Relaxed structures from a DFT study of MeOH adsorbed on bare β-Si3N4(0001)

They can include metastable forms and reference structures, such as a clean host or a free molecule. Learned potentials proposed many of the starting structures, and made any amorphous part.

A slab (CH22N60OSi45), relaxed in r2SCAN+rVV10 with the first 60 atoms held:
129
Lattice="13.1581 0 0 -6.5791 11.3953 0 0 0 24" pbc="T T F"
H 10.907 0.976 5
H 6.859 1.361 5
H 1.971 1.461 5
H 4.328 4.775 5
H 0.28 5.159 5
H 8.55 5.26 5
H -2.251 8.573 5
H 6.859 8.957 5
H 1.971 9.058 5
H 4.546 1.866 5.36
H -0.657 2.727 5.36
H 9.268 3.005 5.359
H -2.033 5.664 5.36
H 5.922 6.525 5.36
H 2.689 6.803 5.359
H 4.546 9.463 5.36
H -0.657 10.323 5.36
H -3.89 10.602 5.359
N 8.772 0 6.197
Si 10.487 0.212 6.197
Si 7.731 1.379 6.197
Si 1.52 2.207 6.197
N -0.203 2.392 6.197
N 4.609 2.426 6.197
N 8.752 2.779 6.197
N 2.193 3.798 6.197
Si 3.908 4.011 6.197
Si 1.152 5.177 6.197
Si 8.099 6.006 6.197
N -1.97 6.225 6.197
N 6.376 6.191 6.197
N 2.173 6.577 6.197
N -4.386 7.597 6.197
Si -2.672 7.809 6.197
Si 7.731 8.975 6.197
Si 1.52 9.804 6.197
N -0.203 9.989 6.197
N 4.609 10.023 6.197
N -4.406 10.375 6.197
N 4.386 0 7.649
N 10.985 1.02 7.649
N 1.97 1.372 7.649
N 6.782 1.406 7.649
Si 5.059 1.591 7.649
Si -1.152 2.42 7.649
Si 9.251 3.586 7.649
N -2.193 3.799 7.649
N 4.406 4.818 7.649
N 0.203 5.205 7.649
N 8.549 5.171 7.649
Si -1.52 5.389 7.649
Si 5.427 6.218 7.649
Si 2.672 7.384 7.649
N 4.386 7.597 7.649
N -2.173 8.617 7.649
N 1.97 8.969 7.649
N 6.782 9.003 7.649
Si 5.059 9.188 7.649
Si -1.152 10.017 7.649
Si -3.908 11.183 7.649
N 8.761 0.001 9.123
Si 10.491 0.194 9.071
Si 7.728 1.423 9.128
Si 1.485 2.206 9.073
N -0.23 2.368 9.109
N 4.643 2.411 9.11
N 8.739 2.823 9.111
N 2.192 3.796 9.123
Si 3.922 3.98 9.071
Si 1.167 5.201 9.072
Si 8.068 6.005 9.073
N -1.924 6.22 9.111
N 6.344 6.163 9.114
N 2.156 6.621 9.114
N -4.385 7.604 9.118
Si -2.66 7.775 9.066
Si 7.745 9.005 9.073
Si 1.496 9.817 9.06
N -0.234 9.95 9.117
N 4.642 10.015 9.109
N -4.417 10.421 9.118
N 10.913 1.045 10.524
N 4.307 4.846 10.537
N 0.231 5.136 10.539
N 8.616 5.246 10.531
N 6.81 8.925 10.544
N 1.967 9.019 10.541
N 1.996 1.433 10.553
N 6.811 1.351 10.596
Si 5.095 1.591 10.636
Si -1.178 2.419 10.627
Si 9.243 3.591 10.65
N -2.194 3.804 10.577
Si -1.503 5.371 10.63
Si 5.399 6.213 10.634
Si 2.665 7.402 10.636
N 4.376 7.608 10.596
N -2.242 8.613 10.552
Si 5.076 9.188 10.634
Si -1.211 10.007 10.567
Si -3.926 11.211 10.647
N -2.199 11.391 10.623
Si 10.455 0.016 11.781
Si 1.315 2.371 11.795
Si 3.824 3.801 11.779
Si 1.346 5.286 11.801
Si 7.904 6.109 11.796
Si -2.729 7.541 11.785
Si -5.21 9.039 11.793
Si 1.463 10.032 11.77
N -0.264 2.384 12.041
N 4.523 2.388 12.001
N 8.708 2.889 12.041
N -1.914 6.192 12.043
N 6.323 6.165 12.038
N 2.165 6.638 12.047
N -0.189 9.988 12.003
N 4.631 10.015 12.023
N -4.385 10.389 12.043
Si 7.756 1.57 12.086
N 8.807 0.053 12.232
N 2.155 3.824 12.266
N 8.76 7.569 12.255
H -0.515 10.666 12.697
O 6.798 1.277 13.372
H 6.664 3.252 14.024
C 6.431 2.238 14.357
H 5.359 2.158 14.533
H 6.978 2.029 15.278

A slab (CH22N60OSi45), relaxed in r2SCAN+rVV10 with the first 60 atoms held:
129
Lattice="13.1581 0 0 -6.5791 11.3953 0 0 0 24" pbc="T T F"
H 10.907 0.976 5
H 6.859 1.361 5
H 1.971 1.461 5
H 4.328 4.775 5
H 0.28 5.159 5
H 8.55 5.26 5
H -2.251 8.573 5
H 6.859 8.957 5
H 1.971 9.058 5
H 4.546 1.866 5.36
H -0.657 2.727 5.36
H 9.268 3.005 5.359
H -2.033 5.664 5.36
H 5.922 6.525 5.36
H 2.689 6.803 5.359
H 4.546 9.463 5.36
H -0.657 10.323 5.36
H -3.89 10.602 5.359
N 8.772 0 6.197
Si 10.487 0.212 6.197
Si 7.731 1.379 6.197
Si 1.52 2.207 6.197
N -0.203 2.392 6.197
N 4.609 2.426 6.197
N 8.752 2.779 6.197
N 2.193 3.798 6.197
Si 3.908 4.011 6.197
Si 1.152 5.177 6.197
Si 8.099 6.006 6.197
N -1.97 6.225 6.197
N 6.376 6.191 6.197
N 2.173 6.577 6.197
N -4.386 7.597 6.197
Si -2.672 7.809 6.197
Si 7.731 8.975 6.197
Si 1.52 9.804 6.197
N -0.203 9.989 6.197
N 4.609 10.023 6.197
N -4.406 10.375 6.197
N 4.386 0 7.649
N 10.985 1.02 7.649
N 1.97 1.372 7.649
N 6.782 1.406 7.649
Si 5.059 1.591 7.649
Si -1.152 2.42 7.649
Si 9.251 3.586 7.649
N -2.193 3.799 7.649
N 4.406 4.818 7.649
N 0.203 5.205 7.649
N 8.549 5.171 7.649
Si -1.52 5.389 7.649
Si 5.427 6.218 7.649
Si 2.672 7.384 7.649
N 4.386 7.597 7.649
N -2.173 8.617 7.649
N 1.97 8.969 7.649
N 6.782 9.003 7.649
Si 5.059 9.188 7.649
Si -1.152 10.017 7.649
Si -3.908 11.183 7.649
Si 10.488 0.186 9.06
Si 7.745 1.392 9.071
Si 1.491 2.208 9.072
N -0.233 2.355 9.114
N 4.643 2.415 9.109
N 8.743 2.811 9.109
N 2.195 3.799 9.123
Si 3.926 3.982 9.074
Si 1.171 5.205 9.071
Si 8.066 6.004 9.073
N -1.931 6.211 9.114
N 6.342 6.158 9.118
N 2.169 6.614 9.11
N 8.766 7.595 9.118
Si -2.656 7.783 9.073
Si 7.755 9.003 9.066
Si 1.482 9.78 9.128
N -0.235 9.956 9.112
N 4.658 10.016 9.117
N -4.425 10.418 9.111
N 2.198 11.385 9.123
N 10.943 0.992 10.541
N 6.796 1.331 10.524
N 2.016 1.431 10.539
N 0.229 5.106 10.537
N 8.603 5.234 10.544
N -2.273 8.637 10.531
Si 5.073 1.569 10.627
Si -1.164 2.405 10.636
Si 9.242 3.6 10.634
N 10.96 3.785 10.596
N 4.34 4.811 10.553
Si -1.502 5.368 10.634
Si 5.412 6.188 10.647
Si 2.654 7.415 10.636
N 4.392 7.594 10.623
N 6.82 8.946 10.552
N 2.003 9.022 10.596
Si 5.097 9.142 10.567
Si -1.152 10.008 10.65
Si -3.9 11.207 10.63
N -2.198 11.392 10.577
Si 10.318 0.05 11.77
Si 7.917 1.449 11.781
Si 1.328 2.321 11.801
Si 3.868 3.752 11.795
Si 1.375 5.21 11.779
Si 7.934 6.163 11.793
Si -2.664 7.59 11.796
Si -5.167 9.06 11.785
N -0.253 2.354 12.047
N 4.646 2.378 12.041
N 8.748 2.801 12.023
N -1.922 6.192 12.038
N 6.353 6.202 12.043
N 2.249 6.521 12.001
N -0.277 9.896 12.041
N 4.603 10.036 12.003
N -4.405 10.44 12.043
Si 1.341 9.731 12.086
N 8.709 0.004 12.233
N 2.19 3.753 12.266
N -4.356 7.6 12.255
H 4.179 9.415 12.697
O 2.073 9.046 13.372
H 0.428 7.94 14.02
C 1.42 8.25 14.357
H 2.027 7.365 14.54
H 1.321 8.832 15.275

A slab (CH22N60OSi45), relaxed in r2SCAN+rVV10 with the first 60 atoms held:
129
Lattice="13.1581 0 0 -6.5791 11.3953 0 0 0 24" pbc="T T F"
H 10.907 0.976 5
H 6.859 1.361 5
H 1.971 1.461 5
H 4.328 4.775 5
H 0.28 5.159 5
H 8.55 5.26 5
H -2.251 8.573 5
H 6.859 8.957 5
H 1.971 9.058 5
H 4.546 1.866 5.36
H -0.657 2.727 5.36
H 9.268 3.005 5.359
H -2.033 5.664 5.36
H 5.922 6.525 5.36
H 2.689 6.803 5.359
H 4.546 9.463 5.36
H -0.657 10.323 5.36
H -3.89 10.602 5.359
N 8.772 0 6.197
Si 10.487 0.212 6.197
Si 7.731 1.379 6.197
Si 1.52 2.207 6.197
N -0.203 2.392 6.197
N 4.609 2.426 6.197
N 8.752 2.779 6.197
N 2.193 3.798 6.197
Si 3.908 4.011 6.197
Si 1.152 5.177 6.197
Si 8.099 6.006 6.197
N -1.97 6.225 6.197
N 6.376 6.191 6.197
N 2.173 6.577 6.197
N -4.386 7.597 6.197
Si -2.672 7.809 6.197
Si 7.731 8.975 6.197
Si 1.52 9.804 6.197
N -0.203 9.989 6.197
N 4.609 10.023 6.197
N -4.406 10.375 6.197
N 4.386 0 7.649
N 10.985 1.02 7.649
N 1.97 1.372 7.649
N 6.782 1.406 7.649
Si 5.059 1.591 7.649
Si -1.152 2.42 7.649
Si 9.251 3.586 7.649
N -2.193 3.799 7.649
N 4.406 4.818 7.649
N 0.203 5.205 7.649
N 8.549 5.171 7.649
Si -1.52 5.389 7.649
Si 5.427 6.218 7.649
Si 2.672 7.384 7.649
N 4.386 7.597 7.649
N -2.173 8.617 7.649
N 1.97 8.969 7.649
N 6.782 9.003 7.649
Si 5.059 9.188 7.649
Si -1.152 10.017 7.649
Si -3.908 11.183 7.649
Si 10.503 0.195 9.076
Si 7.748 1.399 9.07
Si 1.482 2.202 9.118
N -0.234 2.361 9.105
N 4.661 2.41 9.119
N 8.733 2.817 9.109
N 2.203 3.792 9.113
Si 3.924 3.981 9.077
Si 1.174 5.192 9.069
Si 8.063 5.999 9.074
N -1.925 6.215 9.116
N 6.346 6.165 9.116
N 2.16 6.618 9.108
N -4.382 7.592 9.132
Si -2.648 7.776 9.073
Si 7.752 8.989 9.055
Si 1.493 9.804 9.073
N -0.236 9.95 9.118
N 4.657 10.018 9.112
N -4.408 10.398 9.114
N 2.194 11.392 9.11
N 10.895 1.045 10.538
N 6.826 1.305 10.546
N 4.332 4.826 10.549
N 0.242 5.122 10.53
N 8.599 5.22 10.539
N 6.815 8.937 10.525
N 2.031 9.043 10.545
N 1.989 1.42 10.579
Si 9.266 3.594 10.626
N 10.966 3.793 10.571
Si -1.476 5.351 10.627
Si 5.393 6.206 10.633
Si 2.657 7.4 10.638
N 4.381 7.601 10.594
N -2.258 8.62 10.559
Si 5.06 9.183 10.63
Si -1.16 9.996 10.643
Si -3.898 11.26 10.558
N -2.191 11.39 10.635
Si 5.098 1.594 10.651
Si -1.135 2.418 10.652
Si 10.484 0 11.799
Si 7.967 1.466 11.791
Si 3.843 3.761 11.793
Si 1.396 5.22 11.775
Si 7.924 6.094 11.807
Si -2.669 7.53 11.786
Si 7.912 8.914 11.772
Si 1.349 9.961 11.794
N -0.236 2.354 12.025
N 4.714 2.437 12.041
N 8.752 2.838 12.039
N -1.92 6.15 12.048
N 6.347 6.246 12.033
N 2.149 6.617 12.025
N -0.234 9.963 12.047
N 4.672 10.008 12.04
N -4.434 10.328 11.962
Si 1.381 2.159 12.081
N 2.193 3.788 12.241
N 8.793 0.004 12.26
N -4.356 7.544 12.282
H -4.046 10.692 12.827
O 2.02 1.284 13.313
H 3.337 2.302 14.543
C 2.345 1.844 14.58
H 1.609 2.588 14.892
H 2.355 1.036 15.312

A slab (CH22N60OSi45), relaxed in r2SCAN+rVV10 with the first 60 atoms held:
129
Lattice="13.1581 0 0 -6.5791 11.3953 0 0 0 24" pbc="T T F"
H 10.907 0.976 5
H 6.859 1.361 5
H 1.971 1.461 5
H 4.328 4.775 5
H 0.28 5.159 5
H 8.55 5.26 5
H -2.251 8.573 5
H 6.859 8.957 5
H 1.971 9.058 5
H 4.546 1.866 5.36
H -0.657 2.727 5.36
H 9.268 3.005 5.359
H -2.033 5.664 5.36
H 5.922 6.525 5.36
H 2.689 6.803 5.359
H 4.546 9.463 5.36
H -0.657 10.323 5.36
H -3.89 10.602 5.359
N 8.772 0 6.197
Si 10.487 0.212 6.197
Si 7.731 1.379 6.197
Si 1.52 2.207 6.197
N -0.203 2.392 6.197
N 4.609 2.426 6.197
N 8.752 2.779 6.197
N 2.193 3.798 6.197
Si 3.908 4.011 6.197
Si 1.152 5.177 6.197
Si 8.099 6.006 6.197
N -1.97 6.225 6.197
N 6.376 6.191 6.197
N 2.173 6.577 6.197
N -4.386 7.597 6.197
Si -2.672 7.809 6.197
Si 7.731 8.975 6.197
Si 1.52 9.804 6.197
N -0.203 9.989 6.197
N 4.609 10.023 6.197
N -4.406 10.375 6.197
N 4.386 0 7.649
N 10.985 1.02 7.649
N 1.97 1.372 7.649
N 6.782 1.406 7.649
Si 5.059 1.591 7.649
Si -1.152 2.42 7.649
Si 9.251 3.586 7.649
N -2.193 3.799 7.649
N 4.406 4.818 7.649
N 0.203 5.205 7.649
N 8.549 5.171 7.649
Si -1.52 5.389 7.649
Si 5.427 6.218 7.649
Si 2.672 7.384 7.649
N 4.386 7.597 7.649
N -2.173 8.617 7.649
N 1.97 8.969 7.649
N 6.782 9.003 7.649
Si 5.059 9.188 7.649
Si -1.152 10.017 7.649
Si -3.908 11.183 7.649
Si 10.503 0.195 9.076
Si 7.748 1.399 9.07
Si 1.482 2.202 9.118
N -0.234 2.361 9.105
N 4.661 2.41 9.119
N 8.733 2.817 9.109
N 2.203 3.792 9.113
Si 3.924 3.981 9.077
Si 1.174 5.192 9.069
Si 8.063 5.999 9.074
N -1.925 6.215 9.116
N 6.346 6.165 9.116
N 2.16 6.618 9.108
N -4.382 7.592 9.132
Si -2.648 7.776 9.073
Si 7.752 8.989 9.055
Si 1.493 9.804 9.073
N -0.236 9.95 9.118
N 4.657 10.018 9.112
N -4.408 10.398 9.114
N 2.194 11.392 9.11
N 10.895 1.045 10.538
N 6.826 1.305 10.546
N 4.332 4.826 10.549
N 0.242 5.122 10.53
N 8.599 5.22 10.539
N 6.815 8.936 10.524
N 2.031 9.043 10.545
N 1.989 1.42 10.579
Si 9.266 3.594 10.626
N 10.966 3.793 10.571
Si -1.476 5.351 10.627
Si 5.393 6.206 10.633
Si 2.657 7.4 10.638
N 4.381 7.601 10.594
N -2.258 8.62 10.559
Si 5.06 9.183 10.63
Si -1.16 9.996 10.643
Si -3.898 11.26 10.558
N -2.191 11.39 10.635
Si 5.097 1.594 10.651
Si -1.135 2.418 10.652
Si 10.484 0 11.799
Si 7.967 1.466 11.791
Si 3.843 3.761 11.793
Si 1.396 5.22 11.775
Si 7.924 6.094 11.807
Si -2.67 7.53 11.786
Si 7.912 8.913 11.772
Si 1.349 9.961 11.794
N -0.237 2.354 12.025
N 4.714 2.437 12.041
N 8.752 2.838 12.039
N -1.92 6.15 12.048
N 6.347 6.246 12.033
N 2.149 6.617 12.025
N -0.234 9.963 12.047
N 4.672 10.008 12.04
N -4.434 10.328 11.961
Si 1.381 2.159 12.081
N 2.193 3.788 12.241
N 8.793 0.004 12.26
N -4.357 7.544 12.282
H -4.045 10.691 12.826
O 2.02 1.285 13.313
H 3.336 2.302 14.545
C 2.344 1.844 14.58
H 1.608 2.589 14.891
H 2.351 1.037 15.313
